Relaxed structures from a DFT study of the reaction Si-CH3 + H2 → Si-H + CH4 of one molecule with one Si-CH3 bond in hydrogenated amorphous silicon carbonitride (SiCN:H) with 39% H (modelled as Si36N22C28H54)

They can include metastable forms, forms that only their symmetry keeps from distorting, and reference structures, such as a clean host or a free molecule. Many lattices were held, and may come from another functional. Learned potentials proposed many of the starting structures, and made any amorphous part.

A cell of the film with the gas or its products, at a minimum along the reaction's path (28 C, 56 H, 22 N and 36 Si atoms), relaxed in r2SCAN+rVV10:
142
Lattice="11.5256 -0.1591 -0.205 -0.1579 11.5632 0.3042 -0.2046 0.3051 11.4798" pbc="T T T"
C 5.905 3.802 0.248
C 0.591 6.879 0.206
H 10.522 8.961 0.195
H -0.024 3.517 0.276
C 5.545 7.567 0.334
Si 0.439 8.759 0.28
Si 5.961 1.95 0.35
H 8.165 1.115 0.489
H 4.906 4.157 0.537
H 1.575 6.613 0.61
Si 10.81 5.59 0.739
H 5.337 6.545 0.688
H 6.627 4.275 0.924
C -0.071 4.001 1.26
N 2.236 2.074 1.517
H 10.643 3.328 1.596
N 5.712 10.346 1.554
N 1.258 9.421 1.689
Si 2.958 9.671 1.68
H 2.568 4.609 1.76
Si 5.629 8.625 1.917
N 5.643 1.46 1.957
H 9.014 6.133 1.984
Si 1.531 3.604 2.141
H 7.884 8.419 2.059
H 10.048 9.02 2.094
N 10.019 6.205 2.155
H 5.009 2.166 2.335
H 3.618 7.354 2.272
H 1.489 6.325 2.636
N 3.362 11.154 2.552
C 3.904 8.34 2.685
N 7.123 8.359 2.738
Si 5.096 11.406 2.728
H 0.035 0.504 2.843
Si 2.494 0.873 2.789
H 7.594 5.364 2.807
H 4.679 4.812 3.051
C 10.469 8.923 3.1
H 6.723 2.748 3.258
Si 0.64 9.733 3.296
H 8.304 0.924 3.379
H 9.067 3.506 3.631
Si 10.285 7.125 3.598
C 0.741 11.601 3.646
H 9.853 9.557 3.739
Si 1.503 5.828 4.031
N 3.346 1.748 4.072
C 1.228 3.936 4.084
C 6.274 2.871 4.243
Si 7.924 5.519 4.251
H 0.744 0.184 4.422
Si 5.277 4.429 4.361
Si 3.145 8.208 4.423
Si 7.617 8.541 4.374
Si 7.653 0.128 4.455
N 1.488 8.767 4.473
C 5.668 11.317 4.451
Si 5.031 1.445 4.611
C 9.062 3.966 4.636
C 8.756 7.116 4.649
N 2.886 6.49 4.837
C -0.008 6.425 4.94
N 8.224 10.125 4.875
Si 11.002 4.404 4.961
N 6.347 5.642 4.979
Si 2.567 2.99 5.135
N 6.217 8.383 5.324
Si 7.682 2.88 5.52
H 10.553 9.57 5.639
H 8.892 10.057 5.64
C 4.039 4.072 5.671
H 9.111 7.043 5.685
Si 5.429 9.881 5.693
N 7.787 1.134 5.927
Si 0.738 7.953 5.859
C 3.762 9.213 5.885
H 2.998 9.984 5.957
Si 6.053 6.885 6.15
H 11.315 3.913 6.324
Si 3.375 5.633 6.303
H 2.361 11.413 6.276
C 4.892 1.399 6.393
C 11.015 8.965 6.418
Si 3.193 0.758 6.924
H 1.003 1.938 6.881
C 2.053 2.262 6.868
Si 6.463 0.702 7.03
Si 5.066 3.171 6.955
N 4.538 6.718 6.96
H 10.231 8.49 7.018
C 6.907 3.648 7.053
H 7.05 4.726 7.086
H 7.128 6.814 7.18
N 1.879 7.78 7.223
H 0.049 9.809 7.27
C 6.08 10.451 7.337
Si 3.594 8.129 7.378
N 2.333 5.043 7.577
H 6.97 9.868 7.61
H 11.055 5.755 7.795
H 7.303 3.242 7.984
H 1.355 7.65 8.086
H 1.921 5.735 8.188
Si 2.561 3.46 8.273
H 10.658 6.184 8.263
N 4.255 3.103 8.49
N 6.354 1.313 8.668
Si 4.924 10.298 8.778
H 8.979 11.113 8.822
N 4.16 8.725 8.918
C 3.468 11.559 8.859
Si 4.651 1.542 9.146
H 9.59 1.109 9.23
C 9.053 0.172 9.416
H 0.97 8.917 9.412
H -0.139 10.267 9.607
Si 7.283 0.501 9.873
C 0.741 9.778 10.045
C 2.005 3.443 10.103
H 9.573 5.209 10.054
H 0.909 3.444 10.186
Si 2.212 10.925 10.205
C 6.017 10.575 10.28
H 2.338 4.44 10.444
H 9.398 11.203 10.539
H 0.426 6.899 10.622
Si 3.914 8.376 10.64
N 1.657 0.699 10.721
H 5.893 4.451 10.705
H 8.844 6.708 10.652
H 2.924 7.269 10.655
H 6.475 9.666 10.671
H 0.654 0.674 10.874
C 4.381 1.4 10.953
C 9.232 5.727 10.957
N 7.229 1.525 11.271
Si 2.55 2.037 11.309
H 6.311 7.798 11.307
H 8.392 5.148 11.358
C 3.296 9.979 11.382
Si 4.764 11.092 11.528

A cell of the film with the gas or its products, at a minimum along the reaction's path (28 C, 56 H, 22 N and 36 Si atoms), relaxed in r2SCAN+rVV10:
142
Lattice="11.5256 -0.1591 -0.205 -0.1579 11.5632 0.3042 -0.2046 0.3051 11.4798" pbc="T T T"
C 0.597 6.762 0.21
H 10.511 8.831 0.222
H -0.041 3.387 0.288
C 5.884 3.692 0.271
C 5.533 7.45 0.331
Si 0.429 8.641 0.286
Si 5.936 1.841 0.375
H 8.141 1.01 0.515
H 4.895 4.056 0.584
H 1.578 6.5 0.621
Si 10.809 5.472 0.725
H 5.325 6.428 0.681
H 6.627 4.164 0.926
C -0.074 3.883 1.268
N 2.237 1.949 1.518
H 10.641 3.22 1.616
N 5.708 10.224 1.563
N 1.252 9.309 1.689
Si 2.952 9.551 1.685
H 2.572 4.478 1.752
Si 5.623 8.501 1.921
N 5.621 1.342 1.979
H 8.991 6.015 1.96
Si 1.534 3.476 2.138
N 9.996 6.105 2.122
H 7.871 8.238 2.067
H 9.957 8.986 2.192
H 3.61 7.23 2.272
H 4.971 2.034 2.355
H 1.521 6.187 2.617
N 3.363 11.026 2.57
C 3.896 8.216 2.684
N 7.111 8.218 2.749
Si 5.099 11.279 2.744
H 0.041 0.4 2.849
Si 2.502 0.753 2.794
H 7.597 5.239 2.835
H 4.696 4.703 3.061
C 10.475 8.806 3.141
H 6.734 2.632 3.268
Si 0.638 9.621 3.292
H 8.337 0.804 3.424
H 9.058 3.384 3.637
Si 10.278 6.997 3.58
C 0.746 11.487 3.646
H 9.946 9.403 3.88
Si 1.512 5.689 4.01
N 3.364 1.63 4.073
C 1.242 3.8 4.08
C 6.287 2.756 4.254
Si 7.93 5.399 4.278
Si 5.292 4.316 4.371
Si 3.139 8.092 4.422
Si 7.619 8.418 4.384
N 1.479 8.649 4.466
C 5.686 11.193 4.465
Si 5.049 1.328 4.62
C 9.071 3.837 4.645
C 8.765 6.996 4.657
H 0.597 11.626 4.725
N 2.87 6.375 4.843
Si 7.514 11.559 4.789
C -0.008 6.275 4.894
N 8.239 9.992 4.896
Si 11.012 4.27 4.953
N 6.353 5.529 5.005
Si 2.585 2.872 5.134
N 6.213 8.27 5.329
Si 7.692 2.757 5.535
H 9.088 9.953 5.457
C 4.05 3.96 5.675
H 9.145 6.954 5.687
Si 5.423 9.764 5.706
Si 0.72 7.792 5.808
H 10.629 0.284 5.869
C 3.748 9.105 5.88
H 2.988 9.881 5.935
N 7.79 1.014 5.951
H 11.085 8.412 6.12
Si 6.04 6.779 6.166
H 11.327 3.805 6.326
Si 3.375 5.516 6.301
H 2.396 11.317 6.259
C 4.902 1.29 6.404
Si 3.2 0.654 6.929
H 1.019 1.852 6.872
C 2.069 2.161 6.866
H 0.271 10.918 6.92
Si 6.465 0.584 7.05
Si 5.076 3.061 6.965
N 4.511 6.622 6.96
C 10.84 11.213 6.983
C 6.917 3.533 7.065
H 7.064 4.61 7.1
H 7.099 6.71 7.21
N 1.814 7.719 7.213
H 10.116 10.423 7.192
Si 3.554 8.031 7.375
C 6.069 10.333 7.352
H 11.119 0.259 7.576
N 2.331 4.94 7.576
H 6.958 9.747 7.624
H 7.309 3.124 7.998
H 1.282 7.584 8.071
H 1.899 5.632 8.174
Si 2.566 3.357 8.274
N 4.26 2.997 8.499
N 6.354 1.197 8.687
Si 4.907 10.186 8.787
N 4.125 8.618 8.918
C 3.458 11.453 8.866
H 8.995 10.895 9.014
Si 4.649 1.433 9.158
H 9.58 0.953 9.293
H 0.962 8.803 9.418
H -0.15 10.146 9.609
C 8.881 11.596 9.844
Si 7.261 0.385 9.911
H 9.667 5.175 9.979
C 2.006 3.333 10.105
C 0.728 9.66 10.052
H 0.909 3.341 10.186
Si 2.197 10.812 10.208
C 5.997 10.458 10.293
H 2.345 4.328 10.449
H 0.443 6.785 10.625
Si 3.897 8.263 10.643
N 1.64 0.589 10.716
H 5.849 4.334 10.723
H 8.829 6.579 10.654
H 2.91 7.155 10.662
H 6.457 9.55 10.684
H 9.351 11.14 10.725
H 0.644 0.547 10.902
C 9.266 5.604 10.906
C 4.368 1.286 10.963
H 8.453 4.947 11.238
N 7.201 1.416 11.301
Si 2.541 1.921 11.307
H 6.298 7.682 11.301
C 3.282 9.866 11.388
Si 4.748 10.976 11.541

A cell of the film after the reaction, with the volatile product taken out (27 C, 52 H, 22 N and 36 Si atoms), relaxed in r2SCAN+rVV10:
137
Lattice="11.5256 -0.1591 -0.205 -0.1579 11.5632 0.3042 -0.2046 0.3051 11.4798" pbc="T T T"
C 0.593 6.774 0.213
H 10.513 8.852 0.216
H -0.041 3.397 0.292
C 5.921 3.681 0.258
C 5.537 7.45 0.338
Si 0.429 8.653 0.285
Si 5.964 1.829 0.364
H 8.156 0.968 0.509
H 4.932 4.047 0.565
H 1.575 6.515 0.624
Si 10.808 5.481 0.732
H 5.328 6.427 0.688
H 6.662 4.15 0.916
C 11.45 3.732 1.067
N 2.234 1.953 1.527
H 10.638 3.229 1.617
N 5.711 10.224 1.564
N 1.253 9.317 1.69
Si 2.955 9.557 1.688
H 2.57 4.482 1.766
Si 5.625 8.503 1.927
N 5.649 1.339 1.972
H 8.99 6.03 1.961
Si 1.529 3.481 2.147
N 9.994 6.108 2.131
H 7.874 8.282 2.077
H 9.968 8.978 2.18
H 5.013 2.043 2.35
H 3.608 7.235 2.273
H 1.506 6.19 2.626
N 3.366 11.034 2.569
C 3.896 8.22 2.689
Si 5.104 11.283 2.743
Si 2.498 0.755 2.801
H 7.589 5.246 2.835
N 7.114 8.233 2.758
H 0.038 0.398 2.859
H 4.683 4.697 3.065
C 10.47 8.81 3.14
H 6.728 2.633 3.274
Si 0.635 9.623 3.294
H 8.333 0.802 3.423
H 9.053 3.389 3.643
Si 10.271 7.003 3.588
C 0.743 11.486 3.657
H 9.93 9.418 3.863
Si 1.502 5.694 4.02
N 3.354 1.628 4.082
C 1.23 3.804 4.089
C 6.277 2.756 4.258
Si 7.92 5.403 4.279
Si 5.28 4.315 4.376
Si 3.137 8.091 4.425
Si 7.619 8.423 4.395
N 1.478 8.649 4.464
C 5.684 11.194 4.466
Si 5.039 1.327 4.624
C 9.06 3.844 4.651
C 8.759 6.999 4.665
H 0.591 11.622 4.739
N 2.866 6.375 4.847
Si 7.513 11.563 4.793
C -0.016 6.286 4.909
N 8.243 9.996 4.912
Si 11 4.277 4.964
N 6.341 5.53 5.004
Si 2.57 2.87 5.143
N 6.209 8.271 5.334
Si 7.683 2.761 5.539
H 9.075 9.95 5.498
C 4.037 3.957 5.681
H 9.138 6.95 5.695
Si 5.418 9.765 5.707
Si 0.718 7.808 5.815
C 3.744 9.106 5.883
H 2.984 9.883 5.938
N 7.785 1.018 5.953
H 11.097 8.463 6.125
Si 6.033 6.779 6.168
H 11.315 3.813 6.336
Si 3.366 5.516 6.307
H 2.354 11.301 6.293
C 4.889 1.284 6.406
Si 3.187 0.647 6.937
H 1.001 1.83 6.89
C 2.051 2.152 6.878
Si 6.456 0.585 7.048
Si 5.064 3.057 6.968
N 4.505 6.622 6.963
C 6.904 3.533 7.068
H 7.046 4.611 7.101
H 7.093 6.707 7.211
N 1.811 7.721 7.218
Si 3.551 8.032 7.379
C 6.065 10.334 7.352
N 2.324 4.938 7.582
H 6.955 9.749 7.622
H 7.298 3.127 8.001
H 1.279 7.585 8.075
H 1.884 5.628 8.177
Si 2.556 3.354 8.282
N 4.25 2.993 8.501
N 6.347 1.198 8.684
Si 4.907 10.184 8.789
H 8.969 10.968 8.845
N 4.125 8.616 8.922
C 3.46 11.452 8.873
H 9.574 0.983 9.215
Si 4.646 1.431 9.161
H 0.987 8.804 9.427
H -0.138 10.144 9.585
C 8.886 11.609 9.729
Si 7.275 0.377 9.884
H 9.663 5.177 9.989
C 0.736 9.667 10.048
C 2.007 3.335 10.116
H 0.911 3.342 10.206
Si 2.203 10.816 10.214
C 6.006 10.455 10.289
H 2.347 4.329 10.457
H 0.438 6.793 10.63
Si 3.9 8.263 10.648
H 9.397 11.098 10.556
N 1.651 0.59 10.729
H 5.892 4.322 10.71
H 8.832 6.589 10.656
H 2.913 7.155 10.669
H 6.462 9.544 10.678
H 0.65 0.562 10.893
C 9.265 5.613 10.913
C 4.379 1.286 10.967
H 8.449 4.963 11.248
N 7.228 1.397 11.285
Si 2.549 1.923 11.318
H 6.302 7.682 11.308
C 3.288 9.867 11.392
Si 4.758 10.975 11.54

A cell of the film with the gas or its products, at a minimum along the reaction's path (28 C, 56 H, 22 N and 36 Si atoms), relaxed in r2SCAN+rVV10:
142
Lattice="11.5693 0.2679 -0.4327 0.2692 11.4984 0.0281 -0.4302 0.0328 11.6362" pbc="T T T"
C 7.867 11.079 0.062
H 8.262 3.407 0.23
Si 8.811 0.995 0.263
N 4.954 2.99 0.343
C 5.365 6.891 0.275
H 0.395 3.465 0.518
H 0.463 5.364 0.518
C 0.18 2.421 0.729
H 11.41 8.463 0.672
H 3.556 9.743 0.654
C 8.008 2.603 0.939
Si 3.407 3.679 0.897
Si 3.666 6.79 1.03
H 6.138 6.816 1.047
H 4.777 10.822 1.027
Si 1.76 1.51 1.141
H 11.015 2.712 1.099
C 0.724 8.845 1.078
Si 0.343 10.675 1.145
C 5.044 0.257 1.188
C 10.162 0.298 1.504
Si 6.269 3.084 1.508
H 10.705 1.192 1.843
Si 6.972 11.027 1.764
N 1.779 11.421 1.794
H 8.576 2.857 1.853
H 6.42 4.516 1.888
C 3.353 5.197 1.915
C 2.897 2.406 2.223
H 4.056 8.914 2.26
H 11.557 6.858 2.364
C 3.46 8.012 2.445
H 4.27 5.047 2.513
Si 4.304 1.245 2.556
Si 1.646 8.43 2.66
N 6.27 9.775 2.799
N 7.781 0.361 2.914
N 5.712 2.21 2.927
H 6.863 8.988 3.065
H 9.626 9.769 3.244
Si 9.677 11.258 3.177
C 0.902 6.874 3.329
Si 2.108 5.461 3.382
Si 2.109 11.312 3.474
H 5.621 6.731 3.618
N 1.452 9.756 3.773
Si 6.866 1.421 3.947
Si 2.078 2.636 3.86
N 1.131 4.087 3.86
C 3.912 11.565 3.889
Si 4.288 7.297 3.994
N 1.03 1.24 4.09
H 7.307 3.597 4.224
Si 5.334 10.358 4.197
H 0.623 7.003 4.384
N 7.716 2.745 4.608
H 10.757 5.695 4.636
N 3.327 5.892 4.604
H 1.163 9.472 4.696
N 10.531 11.703 4.744
Si 11.366 1.558 4.854
N 10.49 3.061 4.868
H 5.438 4.388 4.926
C 5.903 0.357 5.118
C 4.738 8.778 5.125
Si -0.028 4.19 5.198
H 9.526 8.623 5.212
Si 4.155 1.04 5.421
C 3.219 2.749 5.396
Si 4.055 4.509 5.455
H 8.558 5.564 5.477
Si 8.948 3.11 5.742
H 3.86 9.075 5.717
H 5.503 8.439 5.842
H 8.333 9.744 5.888
H 6.506 0.196 6.02
C 9.324 9.301 6.047
H 1.524 10.112 6.186
Si 10.65 10.608 6.186
C 8.647 4.86 6.312
H 0.786 8.491 6.275
N 0.931 4.182 6.643
C 0.786 9.496 6.721
N 0.729 1.419 6.754
Si 1.898 2.75 6.829
H 1.486 5.03 6.774
N 3.806 0.261 6.91
H 7.704 4.889 6.872
H 9.44 5.223 6.975
H 9.287 8.701 6.963
H 4.503 10.833 6.969
N 8.522 2.079 7.13
N 4.067 4.912 7.135
H 7.553 2.406 7.261
H 4.184 5.884 7.402
H 5.488 2.858 7.903
H 7.178 10.989 7.917
C 10.626 11.48 7.874
Si 0.327 0.815 8.309
Si 4.32 3.692 8.334
H 2.88 8.62 8.267
Si 8.806 0.906 8.376
C 2.81 2.589 8.441
Si 1.662 9.48 8.368
Si 3.29 0.753 8.459
H 11.255 4.995 8.716
H 0.777 6.035 8.662
N 7.749 11.316 8.692
C 2.046 11.239 8.853
H 10.895 6.692 9.144
H 9.269 8.591 9.147
H 5.572 1.088 9.283
Si 10.902 10.332 9.398
N 0.183 2.144 9.487
C 0.122 5.681 9.464
H 4.673 4.352 9.607
N 0.614 8.863 9.637
C 4.665 0.677 9.734
H 6.653 9.259 9.815
C 9.399 9.346 9.938
H 8.511 2.64 10.044
Si 1.78 2.67 10.012
H 8.551 5.589 10.004
H 5.162 11.117 9.961
C 8.991 1.653 10.134
H 7.832 5.767 10.087
Si 7.77 10.216 10.072
Si 10.792 1.812 10.4
H 3.573 9.437 10.6
Si 1.904 11.242 10.683
H 9.659 8.787 10.842
C 0.041 11.267 11.049
N 2 4.049 11.074
Si 1.049 5.507 11.056
C 2.307 1.354 11.217
H 5.085 6.107 11.195
Si 1.363 8.496 11.198
H 6.611 11.665 11.225
C 2.753 9.703 11.276
Si 4.144 1.373 11.395
N 2 6.907 11.404
H 5.077 7.871 11.382

A cell of the film with the gas or its products, at a minimum along the reaction's path (28 C, 56 H, 22 N and 36 Si atoms), relaxed in r2SCAN+rVV10:
142
Lattice="11.5693 0.2679 -0.4327 0.2692 11.4984 0.0281 -0.4302 0.0328 11.6362" pbc="T T T"
H 7.031 11.586 -0.206
Si 4.562 1.287 -0.038
N 2.406 6.818 -0.028
H 5.5 7.807 -0.019
C 7.857 11.033 0.265
H 8.248 3.361 0.429
Si 8.801 0.948 0.468
N 4.941 2.937 0.544
C 5.34 6.836 0.461
H 0.388 3.411 0.723
H 0.441 5.305 0.713
C 0.171 2.367 0.933
H 11.391 8.412 0.884
H 3.545 9.686 0.854
C 7.997 2.559 1.141
Si 3.394 3.626 1.098
Si 3.648 6.735 1.227
H 6.115 6.705 1.221
H 4.766 10.771 1.236
Si 1.75 1.455 1.345
H 11.004 2.659 1.302
C 0.706 8.793 1.284
Si 0.33 10.623 1.349
C 5.035 0.206 1.392
H 8.386 7.586 1.605
C 10.152 0.25 1.709
Si 6.254 3.036 1.708
H 9.154 6.002 1.897
H 10.696 1.142 2.049
Si 6.963 10.979 1.967
N 1.77 11.364 1.996
H 8.565 2.815 2.054
H 6.403 4.468 2.087
C 3.341 5.142 2.116
C 2.887 2.353 2.425
C 8.706 6.877 2.374
H 11.569 6.792 2.533
H 4.047 8.859 2.456
C 3.45 7.958 2.643
H 4.26 4.994 2.711
Si 4.296 1.195 2.76
Si 1.637 8.375 2.862
H 7.84 6.558 2.961
H 9.436 7.355 3.03
N 6.269 9.725 3.003
N 7.771 0.32 3.115
N 5.702 2.165 3.131
H 6.858 8.929 3.255
Si 9.664 11.21 3.381
C 0.894 6.816 3.523
H 9.608 9.725 3.452
Si 2.1 5.407 3.587
Si 2.108 11.253 3.674
H 5.609 6.675 3.812
N 1.45 9.699 3.978
Si 2.068 2.583 4.063
N 1.118 4.035 4.066
C 3.909 11.511 4.091
Si 6.853 1.377 4.152
Si 4.279 7.244 4.192
N 1.03 1.18 4.291
H 7.351 3.558 4.4
Si 5.332 10.305 4.399
H 0.584 6.94 4.571
N 7.707 2.699 4.82
N 3.319 5.84 4.806
H 10.708 5.624 4.858
H 1.199 9.407 4.91
N 10.52 11.65 4.95
Si 11.37 1.491 5.052
N 10.493 2.989 5.052
H 5.428 4.337 5.142
C 5.896 0.31 5.323
C 4.735 8.723 5.324
Si -0.044 4.134 5.403
H 9.504 8.57 5.418
Si 4.145 0.987 5.624
C 3.208 2.696 5.598
Si 4.043 4.458 5.663
Si 8.965 3.029 5.93
H 3.859 9.02 5.92
H 5.501 8.381 6.038
H 8.316 9.706 6.076
C 9.302 9.256 6.247
H 8.819 4.451 6.334
H 6.767 11.652 6.254
H 1.504 10.065 6.394
Si 10.634 10.554 6.389
H 0.77 8.439 6.476
N 0.912 4.121 6.847
C 0.769 9.443 6.926
N 0.723 1.36 6.956
Si 1.888 2.695 7.031
H 1.455 4.973 6.997
N 3.796 0.206 7.112
H 9.25 8.662 7.166
H 4.489 10.777 7.17
N 4.038 4.862 7.342
N 8.528 2.061 7.35
H 7.588 2.45 7.517
H 4.162 5.834 7.607
H 5.478 2.822 8.127
H 7.152 10.961 8.125
C 10.611 11.431 8.076
Si 0.316 0.76 8.512
Si 4.299 3.648 8.544
H 2.863 8.561 8.471
Si 8.796 0.863 8.582
C 2.798 2.534 8.644
Si 1.646 9.424 8.573
Si 3.279 0.698 8.662
H 11.253 4.947 8.887
H 0.76 6.015 8.869
N 7.738 11.274 8.894
C 2.035 11.183 9.056
H 10.867 6.624 9.351
H 9.254 8.543 9.351
H 5.558 1.036 9.486
Si 10.887 10.282 9.602
N 0.172 2.089 9.689
C 0.107 5.631 9.659
H 4.632 4.315 9.818
N 0.596 8.811 9.842
C 4.652 0.623 9.937
H 6.635 9.22 10.016
C 9.382 9.299 10.142
Si 1.768 2.615 10.214
H 8.509 2.596 10.249
H 5.152 11.063 10.165
C 8.982 1.606 10.339
Si 7.756 10.172 10.274
Si 10.784 1.76 10.604
H 3.554 9.376 10.799
Si 1.891 11.187 10.886
H 9.64 8.741 11.048
N 1.984 3.995 11.276
Si 1.028 5.451 11.253
H 5.037 6.087 11.339
C 0.028 11.215 11.252
C 2.295 1.299 11.42
Si 1.344 8.441 11.403
C 2.737 9.646 11.479

A cell of the film after the reaction, with the volatile product taken out (27 C, 52 H, 22 N and 36 Si atoms), relaxed in r2SCAN+rVV10:
137
Lattice="11.5693 0.2679 -0.4327 0.2692 11.4984 0.0281 -0.4302 0.0328 11.6362" pbc="T T T"
H 7.031 11.584 -0.209
Si 4.563 1.289 -0.04
N 2.418 6.82 -0.031
H 5.502 7.815 -0.011
C 7.857 11.03 0.263
H 8.255 3.358 0.435
Si 8.801 0.944 0.465
N 4.942 2.939 0.544
C 5.353 6.849 0.483
H 0.385 3.411 0.72
H 0.449 5.312 0.714
C 0.17 2.367 0.93
H 11.396 8.41 0.873
H 3.547 9.689 0.855
C 7.998 2.553 1.141
Si 3.394 3.628 1.097
Si 3.652 6.737 1.232
H 4.766 10.772 1.232
Si 1.75 1.456 1.342
H 11.004 2.658 1.299
H 6.122 6.747 1.257
C 0.711 8.791 1.281
Si 0.332 10.621 1.347
C 5.034 0.208 1.39
C 10.152 0.246 1.706
Si 6.257 3.035 1.708
H 10.695 1.139 2.047
Si 6.962 10.979 1.966
N 1.771 11.365 1.993
H 8.564 2.804 2.057
H 6.409 4.466 2.087
C 3.338 5.143 2.116
C 2.886 2.354 2.424
H 4.038 8.862 2.462
H 11.54 6.805 2.569
C 3.445 7.958 2.647
H 4.253 4.992 2.716
Si 4.295 1.196 2.758
Si 1.632 8.375 2.863
N 6.264 9.726 3.001
N 7.771 0.316 3.116
N 5.702 2.164 3.13
H 6.857 8.938 3.264
H 9.606 9.716 3.442
Si 9.664 11.204 3.377
C 0.885 6.82 3.533
Si 2.091 5.407 3.585
Si 2.106 11.254 3.671
H 5.607 6.678 3.818
N 1.444 9.702 3.975
Si 2.065 2.584 4.061
N 1.113 4.034 4.064
C 3.906 11.512 4.089
Si 6.853 1.375 4.151
Si 4.275 7.245 4.195
N 1.028 1.18 4.288
H 7.323 3.558 4.426
Si 5.327 10.307 4.398
H 0.607 6.949 4.59
N 7.704 2.698 4.821
N 3.312 5.84 4.805
H 10.702 5.617 4.855
H 1.172 9.417 4.903
N 10.521 11.642 4.946
Si 11.369 1.487 5.05
N 10.49 2.983 5.05
H 5.423 4.34 5.141
C 5.893 0.309 5.321
C 4.729 8.726 5.325
Si -0.049 4.129 5.4
H 9.504 8.569 5.418
Si 4.143 0.988 5.622
C 3.205 2.696 5.597
Si 4.037 4.46 5.661
Si 8.964 3.025 5.929
H 3.852 9.025 5.918
H 5.493 8.385 6.041
H 8.318 9.703 6.083
C 9.304 9.252 6.249
H 8.819 4.446 6.336
H 6.764 11.649 6.252
H 1.507 10.061 6.391
Si 10.637 10.549 6.389
H 0.774 8.436 6.476
N 0.908 4.119 6.845
C 0.772 9.44 6.925
N 0.723 1.357 6.954
Si 1.885 2.694 7.029
H 1.449 4.973 6.994
N 3.794 0.208 7.11
H 9.256 8.656 7.167
H 4.488 10.779 7.168
N 8.528 2.055 7.348
N 4.032 4.863 7.341
H 7.585 2.437 7.51
H 4.159 5.835 7.605
H 5.476 2.824 8.119
H 7.162 10.948 8.119
C 10.613 11.428 8.074
Si 0.317 0.759 8.51
Si 4.297 3.648 8.541
H 2.868 8.563 8.47
Si 8.797 0.858 8.58
C 2.796 2.534 8.642
Si 1.65 9.424 8.572
Si 3.279 0.7 8.66
H 11.26 4.95 8.887
H 0.768 6.016 8.868
N 7.739 11.27 8.891
C 2.036 11.184 9.055
H 10.874 6.628 9.347
H 9.257 8.543 9.346
H 5.559 1.039 9.483
Si 10.89 10.28 9.601
N 0.172 2.088 9.687
C 0.114 5.633 9.657
H 4.633 4.314 9.815
N 0.601 8.811 9.841
C 4.654 0.626 9.935
H 6.638 9.216 10.013
C 9.385 9.297 10.138
Si 1.768 2.616 10.212
H 8.506 2.591 10.247
H 5.153 11.067 10.162
C 8.982 1.602 10.337
Si 7.758 10.168 10.272
Si 10.784 1.759 10.601
H 3.56 9.381 10.8
Si 1.893 11.188 10.885
H 9.644 8.737 11.043
C 0.03 11.214 11.25
N 1.986 3.995 11.274
Si 1.036 5.454 11.252
C 2.296 1.3 11.418
H 5.076 6.09 11.377
Si 1.351 8.442 11.401
C 2.742 9.649 11.478
